Relaxed point defects in SnO2 (Pa-3)

Each is one defect in a periodic cell, named by the atoms that it adds and removes. Nearby atoms may have rearranged, and its site needn't be the most stable one. Unless it was free, the lattice is the bulk crystal's, which may come from another functional.

One interstitial Cu atom (CuO64Sn32, charge +1), loosely relaxed in r2SCAN:
97
Lattice="10.2011 0 0 0 10.2011 0 0 0 10.2011" pbc="T T T"
Sn 7.612 2.564 0.012
Sn 5.144 5.147 0.017
Sn 0.024 5.18 0.005
Sn 5.144 10.105 0.007
Cu 0.882 2.394 0.302
O 9.351 1.688 0.839
O 3.456 4.237 0.765
O 8.491 4.288 0.797
O 4.299 6.845 0.82
O 9.382 6.854 0.829
O 3.388 9.365 0.837
O 8.427 9.368 0.818
O 4.407 1.593 0.965
O 5.96 4.247 1.742
O 0.794 4.274 1.747
O 1.735 6.791 1.692
O 6.824 6.812 1.72
O 0.809 9.355 1.695
O 6.891 1.733 1.773
O 5.926 9.362 1.763
O 1.722 1.724 1.869
Sn 2.574 5.05 2.501
Sn 7.67 5.102 2.53
Sn 5.16 2.519 2.628
Sn 0.033 7.64 2.555
Sn 5.102 7.643 2.56
Sn 2.539 10.184 2.562
Sn 7.651 10.177 2.565
Sn 10.183 2.518 2.704
O 4.297 5.901 3.336
O 4.259 0.811 3.43
O 9.371 0.775 3.39
O 3.401 3.356 3.369
O 8.464 3.377 3.391
O 9.387 5.919 3.353
O 8.48 8.449 3.364
O 3.368 8.454 3.361
O 1.746 5.93 4.229
O 1.721 0.807 4.319
O 6.814 0.821 4.278
O 0.84 3.376 4.317
O 5.913 3.352 4.341
O 6.856 5.894 4.291
O 0.831 8.464 4.278
O 5.921 8.455 4.302
Sn 2.572 2.545 5.112
Sn 7.65 2.549 5.094
Sn 0.023 5.131 5.063
Sn 5.095 5.111 5.073
Sn 2.568 7.638 5.074
Sn 7.66 7.638 5.081
Sn 5.1 10.184 5.112
Sn 10.196 10.168 5.108
O 9.372 1.717 5.864
O 8.53 4.248 5.943
O 3.375 4.311 5.871
O 4.303 6.842 5.897
O 9.389 6.833 5.899
O 3.36 9.373 5.922
O 8.447 9.373 5.921
O 4.275 1.699 5.969
O 6.859 1.73 6.816
O 1.709 1.765 6.846
O 0.84 4.346 6.757
O 5.95 4.339 6.817
O 1.764 6.881 6.821
O 0.788 9.394 6.842
O 6.873 6.893 6.853
O 5.87 9.446 6.896
Sn 10.116 2.632 7.529
Sn 2.528 0.013 7.621
Sn 5.184 2.599 7.574
Sn 2.548 5.142 7.617
Sn 7.679 5.137 7.624
Sn 0.005 7.643 7.615
Sn 5.1 7.655 7.629
Sn 7.659 0.002 7.652
O 3.43 3.431 8.289
O 8.363 3.359 8.441
O 9.376 0.87 8.453
O 4.293 5.953 8.468
O 9.38 5.956 8.463
O 3.43 8.545 8.491
O 8.537 8.529 8.523
O 4.199 0.991 8.621
O 0.749 3.571 9.127
O 1.736 0.701 9.394
O 6.818 0.807 9.379
O 5.82 3.323 9.425
O 1.775 5.929 9.373
O 6.864 5.893 9.381
O 0.832 8.387 9.356
O 5.951 8.424 9.375
Sn 3.1 2.429 9.963
Sn 10.131 10.054 10.114
Sn 7.661 7.624 10.199
Sn 2.58 7.654 10.189

One interstitial Cu atom (CuO64Sn32, charge +3), loosely relaxed in r2SCAN:
97
Lattice="10.2011 0 0 0 10.2011 0 0 0 10.2011" pbc="T T T"
Sn 5.108 0 0.014
Sn 0.041 5.145 0.02
Sn 5.119 5.105 0.005
Sn 7.568 2.653 0.055
Sn 7.489 7.564 0.086
Sn 9.937 9.22 0.053
O 3.399 4.324 0.805
O 8.467 4.423 0.824
O 4.386 6.836 0.838
O 9.458 7.101 0.751
O 3.338 9.353 0.769
O 4.244 1.697 0.891
O 8.178 9.387 0.872
O 9.208 1.826 0.973
O 1.522 1.675 1.482
O 1.745 6.783 1.64
O 5.941 4.238 1.718
O 6.796 1.714 1.763
O 0.811 4.271 1.764
O 6.835 6.814 1.834
O 0.749 9.282 1.795
O 5.836 9.389 1.789
Sn 2.552 5.099 2.546
Sn 2.552 10.175 2.48
Sn 5.096 2.535 2.593
Sn 7.609 5.069 2.612
Sn 5.086 7.65 2.604
Sn 7.593 10.191 2.643
Sn 10.187 2.576 2.675
Sn 0.104 7.538 2.731
O 3.292 3.307 3.283
O 9.364 5.862 3.35
O 3.33 8.443 3.33
O 4.24 0.815 3.395
O 9.333 0.837 3.422
O 8.44 3.364 3.411
O 4.279 5.895 3.38
O 8.514 8.475 3.435
O 1.67 0.896 4.126
O 1.653 6.007 4.194
O 6.817 0.818 4.348
O 5.902 3.371 4.301
O 5.909 8.475 4.314
O 0.813 3.371 4.356
O 6.85 5.908 4.352
O 0.853 8.495 4.368
Sn 0.004 0.01 5.109
Sn 5.091 0.009 5.116
Sn 2.588 2.53 5.076
Sn 7.638 2.55 5.126
Sn 0.003 5.097 5.102
Sn 5.113 5.104 5.112
Sn 2.605 7.657 5.087
Sn 7.638 7.67 5.116
O 3.342 4.325 5.824
O 4.305 1.749 5.922
O 4.319 6.84 5.926
O 9.38 6.812 5.871
O 3.347 9.423 5.868
O 9.34 1.678 5.994
O 8.517 4.238 5.965
O 8.506 9.342 6.039
O 1.725 1.741 6.78
O 1.777 6.857 6.786
O 6.873 1.768 6.875
O 5.921 4.334 6.864
O 0.832 4.359 6.853
O 6.921 6.905 6.91
O 0.806 9.431 6.854
O 5.929 9.434 6.856
Sn 0.024 7.63 7.522
Sn 2.571 0.004 7.613
Sn 0.002 2.648 7.576
Sn 5.142 2.562 7.624
Sn 2.605 5.15 7.581
Sn 5.147 7.676 7.627
Sn 7.658 0.036 7.698
Sn 7.685 5.113 7.651
O 3.415 3.431 8.359
O 3.468 8.523 8.427
O 4.282 0.882 8.503
O 8.478 3.39 8.519
O 4.262 6.007 8.523
O 9.396 5.969 8.479
O 9.578 0.902 8.677
O 8.641 8.573 8.66
O 1.083 8.354 9.178
O 1.921 0.892 9.364
O 6.846 0.87 9.39
O 0.837 3.314 9.416
O 5.852 3.359 9.406
O 1.779 5.835 9.358
O 6.826 5.889 9.387
O 5.953 8.496 9.367
Sn 2.761 2.648 10.09
Sn 2.723 7.536 10.113
Cu 0.394 1.378 10.173

One interstitial Cu atom (CuO64Sn32, charge +2, atomic moments summing to 0.9 μB), loosely relaxed in r2SCAN:
97
Lattice="10.2011 0 0 0 10.2011 0 0 0 10.2011" pbc="T T T"
Sn 0.034 5.15 0.024
Sn 5.111 5.099 0.004
Sn 9.955 9.348 0.007
Sn 5.119 10.2 0.01
Sn 7.558 2.654 0.081
Sn 7.532 7.565 0.079
O 3.397 4.298 0.81
O 8.45 4.44 0.818
O 4.376 6.825 0.837
O 9.471 7.068 0.753
O 3.361 9.339 0.783
O 4.258 1.69 0.879
O 8.202 9.377 0.87
O 9.158 1.832 1.018
O 1.599 1.708 1.565
O 1.752 6.782 1.649
O 5.94 4.239 1.719
O 6.763 1.715 1.781
O 0.802 4.28 1.762
O 6.834 6.817 1.825
O 0.757 9.286 1.775
O 5.848 9.394 1.793
Sn 2.551 5.092 2.544
Sn 2.541 10.2 2.47
Sn 7.61 0.008 2.623
Sn 5.08 2.534 2.591
Sn 7.61 5.074 2.614
Sn 5.081 7.663 2.592
Sn 10.196 2.561 2.659
Sn 0.086 7.557 2.694
O 3.311 3.327 3.311
O 3.328 8.458 3.335
O 4.234 0.82 3.404
O 9.347 0.823 3.418
O 8.45 3.374 3.412
O 4.281 5.906 3.379
O 9.368 5.874 3.352
O 8.502 8.476 3.427
O 1.681 0.869 4.169
O 1.668 5.996 4.202
O 6.824 0.809 4.347
O 0.824 3.376 4.339
O 5.908 3.379 4.296
O 5.904 8.47 4.315
O 6.85 5.909 4.356
O 0.839 8.477 4.357
Sn 0.009 0.004 5.11
Sn 5.095 0.009 5.119
Sn 2.581 2.522 5.08
Sn 7.639 2.548 5.113
Sn 0.006 5.095 5.095
Sn 5.106 5.105 5.11
Sn 2.597 7.664 5.089
Sn 7.64 7.68 5.119
O 3.342 4.318 5.84
O 9.354 1.703 5.935
O 4.307 1.754 5.922
O 4.316 6.84 5.931
O 9.376 6.805 5.875
O 3.363 9.417 5.889
O 8.518 4.235 5.971
O 8.522 9.337 6.038
O 1.72 1.745 6.788
O 1.772 6.844 6.788
O 0.828 9.411 6.843
O 6.877 1.776 6.866
O 5.915 4.332 6.863
O 0.826 4.351 6.852
O 6.92 6.901 6.908
O 5.958 9.426 6.85
Sn 0.018 7.629 7.526
Sn 2.574 0.013 7.635
Sn 5.145 2.553 7.635
Sn 10.173 2.639 7.557
Sn 2.599 5.137 7.593
Sn 5.153 7.681 7.637
Sn 7.684 0.057 7.705
Sn 7.679 5.11 7.654
O 3.411 3.415 8.382
O 3.467 8.511 8.436
O 4.317 0.86 8.481
O 8.468 3.397 8.528
O 4.261 5.997 8.518
O 9.394 5.962 8.477
O 9.492 0.881 8.552
O 8.642 8.562 8.661
O 1.06 8.338 9.192
O 1.91 0.846 9.369
O 6.845 0.874 9.404
O 0.817 3.311 9.413
O 5.855 3.364 9.407
O 1.784 5.826 9.368
O 6.818 5.898 9.382
O 5.965 8.488 9.377
Cu 0.343 1.452 10.139
Sn 2.735 2.602 10.11
Sn 2.71 7.543 10.121
